Relaxed structures from a DFT study of the reaction 2 As (top layer) → As2(g) + a dimer vacancy (desorption of a group V dimer) at the two atoms of one dimer (bare As and bare As) on clean GaAs(001)-c(4×4)β, strained by −3.0% in its plane

They can include metastable forms and reference structures, such as a clean host or a free molecule. Learned potentials proposed many of the starting structures, and made any amorphous part.

A slab (As38Ga24H12), relaxed in r2SCAN+rVV10 with the first 28 atoms held:
74
Lattice="10.9565 0 0 0 10.9565 0 0 0 25" pbc="T T F"
H 0.563 0.563 6
H 6.041 0.563 6
H 2.176 2.176 6
H 7.654 2.176 6
H 4.915 4.915 6
H 10.394 4.915 6
H 0.563 6.041 6
H 6.041 6.041 6
H 2.176 7.654 6
H 7.654 7.654 6
H 4.915 10.394 6
H 10.394 10.394 6
As 1.37 1.37 7.02
As 6.848 1.37 7.02
As 4.109 4.109 7.02
As 9.587 4.109 7.02
As 1.37 6.848 7.02
As 6.848 6.848 7.02
As 4.109 9.587 7.02
As 9.587 9.587 7.02
Ga 2.739 0 8.461
Ga 8.217 0 8.461
Ga 0 2.739 8.461
Ga 5.478 2.739 8.461
Ga 2.739 5.478 8.461
Ga 8.217 5.478 8.461
Ga 0 8.217 8.461
Ga 5.478 8.217 8.461
As 4.09 1.43 9.911
As 9.578 1.388 9.911
As 1.43 4.088 9.911
As 6.883 4.075 9.907
As 4.073 6.883 9.906
As 9.592 6.895 9.908
As 1.385 9.58 9.912
As 6.895 9.59 9.908
Ga 5.516 0.058 11.31
Ga 5.443 5.445 11.3
Ga 0.06 5.514 11.31
Ga 0.039 0.042 11.37
Ga 2.815 2.814 11.439
Ga 8.293 2.792 11.387
Ga 2.79 8.295 11.386
Ga 8.368 8.368 11.376
As 6.893 6.893 12.571
As 1.415 1.414 12.811
As 6.892 1.412 12.814
As 9.735 4.102 12.774
As 1.411 6.89 12.814
As 4.102 9.733 12.773
As 4.155 4.154 12.952
As 9.683 9.683 12.955
Ga 8.265 5.539 13.959
Ga 5.538 8.265 13.96
Ga 2.762 0.085 14.339
Ga 0.088 2.763 14.34
Ga 8.369 0.255 14.361
Ga 5.433 2.593 14.359
Ga 2.595 5.434 14.358
Ga 0.254 8.366 14.362
As 6.965 4.256 15.523
As 9.537 6.848 15.523
As 4.256 6.965 15.523
As 6.85 9.537 15.523
As 4.028 1.415 15.949
As 9.769 1.442 15.947
As 1.419 4.029 15.948
As 1.443 9.765 15.946
As 5.988 5.987 16.995
As 7.811 7.809 17.011
As 8.65 3.336 17.059
As 10.485 5.166 17.054
As 3.335 8.648 17.064
As 5.165 10.481 17.052

A slab (As36Ga24H12), relaxed in r2SCAN+rVV10 with the first 28 atoms held:
72
Lattice="10.9565 0 0 0 10.9565 0 0 0 25" pbc="T T F"
H 0.563 0.563 6
H 6.041 0.563 6
H 2.176 2.176 6
H 7.654 2.176 6
H 4.915 4.915 6
H 10.394 4.915 6
H 0.563 6.041 6
H 6.041 6.041 6
H 2.176 7.654 6
H 7.654 7.654 6
H 4.915 10.394 6
H 10.394 10.394 6
As 1.37 1.37 7.02
As 6.848 1.37 7.02
As 4.109 4.109 7.02
As 9.587 4.109 7.02
As 1.37 6.848 7.02
As 6.848 6.848 7.02
As 4.109 9.587 7.02
As 9.587 9.587 7.02
Ga 2.739 0 8.461
Ga 8.217 0 8.461
Ga 0 2.739 8.461
Ga 5.478 2.739 8.461
Ga 2.739 5.478 8.461
Ga 8.217 5.478 8.461
Ga 0 8.217 8.461
Ga 5.478 8.217 8.461
As 4.107 1.418 9.906
As 9.571 1.383 9.898
As 1.415 4.109 9.909
As 6.875 4.112 9.91
As 4.115 6.869 9.903
As 9.571 6.901 9.915
As 1.384 9.57 9.903
As 6.899 9.572 9.917
Ga 5.509 0.027 11.331
Ga 0.021 5.516 11.335
Ga 10.902 10.908 11.348
Ga 8.27 2.784 11.381
Ga 2.854 2.854 11.397
Ga 5.507 5.509 11.366
Ga 2.792 8.259 11.376
Ga 8.301 8.298 11.439
As 1.387 1.391 12.605
As 6.87 1.418 12.786
As 9.646 4.149 12.796
As 1.432 6.856 12.788
As 6.885 6.905 12.795
As 4.152 9.636 12.783
As 4.197 4.198 12.912
As 9.608 9.615 12.989
Ga 2.674 0.053 14.13
Ga 0.125 2.73 14.156
Ga 8.164 5.437 14.254
Ga 5.479 8.244 14.279
Ga 8.157 0.118 14.4
Ga 5.604 2.783 14.365
Ga 2.777 5.579 14.388
Ga 0.162 8.205 14.373
As 3.846 1.57 15.602
As 9.813 1.36 15.688
As 1.668 3.798 15.699
As 9.768 6.588 15.676
As 1.314 9.84 15.747
As 4.219 6.923 15.849
As 6.689 9.695 15.806
As 6.869 4.233 15.881
As 8.786 3.121 17.041
As 10.692 4.872 17.026
As 4.874 10.721 17.045
As 3.133 8.798 17.056

A slab (As36Ga24H12), relaxed in r2SCAN+rVV10 with the first 28 atoms held:
72
Lattice="10.9565 0 0 0 10.9565 0 0 0 25" pbc="T T F"
H 0.563 0.563 6
H 6.041 0.563 6
H 2.176 2.176 6
H 7.654 2.176 6
H 4.915 4.915 6
H 10.394 4.915 6
H 0.563 6.041 6
H 6.041 6.041 6
H 2.176 7.654 6
H 7.654 7.654 6
H 4.915 10.394 6
H 10.394 10.394 6
As 1.37 1.37 7.02
As 6.848 1.37 7.02
As 4.109 4.109 7.02
As 9.587 4.109 7.02
As 1.37 6.848 7.02
As 6.848 6.848 7.02
As 4.109 9.587 7.02
As 9.587 9.587 7.02
Ga 2.739 0 8.461
Ga 8.217 0 8.461
Ga 0 2.739 8.461
Ga 5.478 2.739 8.461
Ga 2.739 5.478 8.461
Ga 8.217 5.478 8.461
Ga 0 8.217 8.461
Ga 5.478 8.217 8.461
As 4.095 1.419 9.904
As 9.564 1.407 9.914
As 1.419 4.095 9.904
As 6.885 4.086 9.913
As 4.086 6.885 9.913
As 9.573 6.897 9.904
As 1.407 9.564 9.914
As 6.897 9.573 9.904
Ga 5.524 0.046 11.295
Ga 0.046 5.525 11.295
Ga 5.458 5.458 11.325
Ga 10.936 10.936 11.325
Ga 2.834 2.834 11.409
Ga 8.307 2.829 11.413
Ga 2.829 8.307 11.414
Ga 8.312 8.312 11.408
As 1.387 1.386 12.697
As 6.866 6.865 12.697
As 6.891 1.413 12.765
As 9.686 4.207 12.81
As 1.413 6.891 12.765
As 4.208 9.686 12.81
As 4.166 4.166 12.939
As 9.644 9.644 12.939
Ga 2.855 0.194 14.193
Ga 0.194 2.854 14.193
Ga 8.334 5.673 14.193
Ga 5.674 8.334 14.192
Ga 8.123 0.051 14.329
Ga 5.528 2.644 14.329
Ga 2.643 5.528 14.329
Ga 0.051 8.124 14.33
As 9.791 1.301 15.697
As 6.779 4.313 15.696
As 4.312 6.781 15.695
As 1.3 9.793 15.698
As 3.977 1.539 15.865
As 1.538 3.977 15.865
As 9.457 7.016 15.866
As 7.015 9.457 15.866
As 8.827 3.35 16.199
As 3.349 8.828 16.198
As 10.527 5.048 16.902
As 5.048 10.527 16.902

A slab (As36Ga24H12), relaxed in r2SCAN+rVV10 with the first 28 atoms held:
72
Lattice="10.9565 0 0 0 10.9565 0 0 0 25" pbc="T T F"
H 0.563 0.563 6
H 6.041 0.563 6
H 2.176 2.176 6
H 7.654 2.176 6
H 4.915 4.915 6
H 10.394 4.915 6
H 0.563 6.041 6
H 6.041 6.041 6
H 2.176 7.654 6
H 7.654 7.654 6
H 4.915 10.394 6
H 10.394 10.394 6
As 1.37 1.37 7.02
As 6.848 1.37 7.02
As 4.109 4.109 7.02
As 9.587 4.109 7.02
As 1.37 6.848 7.02
As 6.848 6.848 7.02
As 4.109 9.587 7.02
As 9.587 9.587 7.02
Ga 2.739 0 8.461
Ga 8.217 0 8.461
Ga 0 2.739 8.461
Ga 5.478 2.739 8.461
Ga 2.739 5.478 8.461
Ga 8.217 5.478 8.461
Ga 0 8.217 8.461
Ga 5.478 8.217 8.461
As 4.102 1.415 9.915
As 9.566 1.406 9.915
As 1.419 4.097 9.904
As 6.884 4.087 9.915
As 4.091 6.877 9.904
As 9.576 6.897 9.904
As 1.399 9.57 9.904
As 6.893 9.58 9.915
Ga 5.508 0.03 11.33
Ga 10.954 -0.001 11.33
Ga 0.05 5.528 11.305
Ga 5.477 5.475 11.329
Ga 8.305 2.827 11.41
Ga 2.86 2.86 11.404
Ga 2.801 8.28 11.379
Ga 8.339 8.339 11.403
As 1.416 1.417 12.688
As 6.897 6.894 12.685
As 6.893 1.414 12.791
As 9.682 4.203 12.813
As 1.412 6.891 12.769
As 4.157 9.634 12.807
As 4.154 4.209 12.947
As 9.688 9.633 12.947
Ga 0.208 2.86 14.19
Ga 8.339 5.686 14.189
Ga 5.463 8.119 14.181
Ga 2.643 10.94 14.184
Ga 8.222 0.099 14.308
Ga 5.578 2.745 14.308
Ga 2.697 5.625 14.383
Ga 0.147 8.177 14.384
As 9.845 1.302 15.755
As 3.954 1.548 15.758
As 1.543 4.013 15.84
As 6.778 4.37 15.755
As 4.306 6.794 15.833
As 9.49 7.023 15.839
As 7.03 9.427 15.759
As 1.317 9.783 15.835
As 8.846 3.37 16.137
As 4.965 10.439 16.135
As 10.53 5.054 16.893
As 3.284 8.76 16.906
